Relaxed surfaces of CuS2 (P2/m)

Miller indices refer to the conventional cell with roughly a = 12.1 Å, b = 3.5 Å, c = 4.7 Å, beta = 101.6°. A slab's termination, or an adsorbate's site, needn't be the most stable one. Unless it was free, the lattice is the bulk crystal's, which may come from another functional.

A (100) slab (4 Cu and 8 S atoms), relaxed in r2SCAN+rVV10 with the first 6 atoms held:
12
Lattice="3.5473 0 0 0 4.7383 0 0 0 24.0578" pbc="T T F"
S 0 1.431 10.032
Cu 1.774 4.638 10.657
S 0 3.123 11.145
S 1.774 0.763 12.92
Cu 0 2.304 13.51
S 1.774 3.846 14.099
S 1.774 2.638 6.987
Cu 0 1.308 7.679
S 1.774 4.422 7.976
S 0 1.556 15.992
Cu 1.774 4.685 16.292
S 0 3.293 17.077

A (100) slab (4 Cu and 8 S atoms), relaxed in r2SCAN+rVV10 with the first 6 atoms held:
12
Lattice="3.5473 0 0 0 4.7383 0 0 0 24.1917" pbc="T T F"
S 0 1.486 10.024
Cu 1.774 4.709 10.512
S 0 3.177 11.138
S 1.774 0.228 13.047
Cu 0 3.457 13.573
S 1.774 1.946 14.099
S 1.774 0.948 7.017
Cu 0 2.327 7.794
S 1.774 3.933 8.08
S 0 3.689 16.19
Cu 1.774 2.085 16.466
S 0 0.757 17.14
